Relaxed point defects in MgAl2TiO6 (R3)

Each is one defect in a periodic cell, named by the atoms that it adds and removes. Nearby atoms may have rearranged, and its site needn't be the most stable one. Unless it was free, the lattice is the bulk crystal's, which may come from another functional.

One O vacancy (Al26Mg13O77Ti13, net moment 2 μB), relaxed in r2SCAN+U:
129
Lattice="-2.4575 9.9317 4.451 9.8299 -2.8376 4.451 7.3724 7.0941 -4.451" pbc="T T T"
Ti 7.383 7.092 -2.487
Al 7.349 4.262 -1.965
Al 4.918 8.507 -1.95
Al 9.836 8.52 -1.959
O 9.056 4.236 -1.155
O 4.162 4.242 -1.114
O 6.585 5.75 -1.123
O 11.492 5.732 -1.13
O 4.023 7.069 -1.147
O 8.954 7.103 -1.128
O 6.59 8.473 -1.127
O 9.034 9.992 -1.132
O 6.491 11.335 -1.135
Al 2.454 1.41 -0.273
Al 4.931 5.69 -0.256
Al 9.828 5.704 -0.282
Al 14.743 5.673 -0.258
Al 7.37 9.934 -0.272
Al 4.891 14.194 -0.256
Mg 9.774 2.938 0.236
Mg 4.93 2.832 0.257
Mg 2.447 7.079 0.3
Mg 7.372 7.105 0.304
Mg 12.295 7.099 0.294
Mg 4.885 11.344 0.314
Mg 9.833 11.351 0.297
O 3.257 0.223 1.137
O 1.033 1.332 1.129
O 5.946 1.33 1.126
O 3.103 2.71 1.125
O 8.025 2.717 1.138
O 12.809 2.691 1.102
O 0.8 4.483 1.133
O 5.712 4.483 1.13
O 10.612 4.491 1.125
O 15.537 4.486 1.14
O 3.481 5.583 1.131
O 8.399 5.588 1.125
O 13.307 5.572 1.119
O 5.548 6.961 1.127
O 10.468 6.971 1.123
O 15.375 6.958 1.125
O 3.251 8.695 1.13
O 8.172 8.748 1.131
O 13.086 8.739 1.128
O 5.94 9.846 1.139
O 10.856 9.842 1.136
O 3.076 11.138 1.109
O 8.005 11.223 1.121
O 5.718 12.986 1.121
O 10.626 12.987 1.149
O 8.408 14.089 1.14
O 3.522 14.167 1.115
O 5.579 15.496 1.131
Ti 7.361 12.769 1.936
Ti 4.921 0.006 1.958
Ti 2.461 4.252 1.965
Ti 7.365 4.266 1.966
Ti 12.274 4.268 1.963
Ti 4.902 8.514 1.964
Ti 9.832 8.508 1.964
Ti 14.753 8.506 1.973
Ti 2.449 12.766 1.958
Al 7.383 1.427 2.493
Al 0 5.674 2.501
Al 4.913 5.676 2.5
Al 9.82 5.676 2.497
Al 2.451 9.936 2.49
Al 7.364 9.932 2.493
Al 12.311 9.913 2.482
Al 9.834 14.187 2.506
Al 12.361 1.398 2.598
O 6.505 -0.015 3.311
O 11.404 0.003 3.329
O 4.141 1.375 3.318
O 9.045 1.383 3.312
O 6.574 2.898 3.314
O 11.459 2.858 3.286
O 4.037 4.247 3.321
O 8.948 4.251 3.32
O 1.678 5.63 3.325
O 6.593 5.633 3.318
O 11.502 5.622 3.313
O -0.806 7.144 3.325
O 4.12 7.146 3.327
O 13.94 7.137 3.309
O 9.031 7.157 3.306
O 1.579 8.492 3.317
O 6.495 8.5 3.315
O 11.395 8.514 3.324
O -0.782 9.876 3.318
O 4.136 9.879 3.316
O 9.02 9.923 3.329
O 13.969 9.876 3.316
O 1.623 11.382 3.316
O 11.551 11.398 3.309
O 4.087 12.753 3.32
O 13.868 12.764 3.305
O 11.508 14.133 3.33
O 9.042 -1.381 3.352
O 6.612 11.414 3.357
O 8.949 12.73 3.351
Al 9.945 11.34 4.08
Al 4.919 2.84 4.175
Al 9.811 2.828 4.179
Al 2.463 7.093 4.182
Al 7.378 7.095 4.179
Al 12.287 7.096 4.197
Al 4.918 11.351 4.177
Mg 7.376 4.248 4.749
Mg 0.01 8.511 4.748
Mg 4.913 8.52 4.742
Mg 9.833 0.01 4.755
Mg 9.826 8.518 4.76
Mg 12.285 12.781 4.774
O 8.397 2.735 5.578
O 5.554 4.125 5.567
O 10.459 4.111 5.573
O 8.164 5.88 5.579
O 5.94 7.01 5.578
O 10.834 6.976 5.565
O 8.021 8.334 5.555
O 3.095 8.377 5.581
O 5.717 10.179 5.551
O 10.338 10.257 5.561
Ti 4.938 5.681 6.405
Ti 9.828 5.662 6.415
Ti 7.329 9.828 6.439
Al 7.387 7.067 6.944
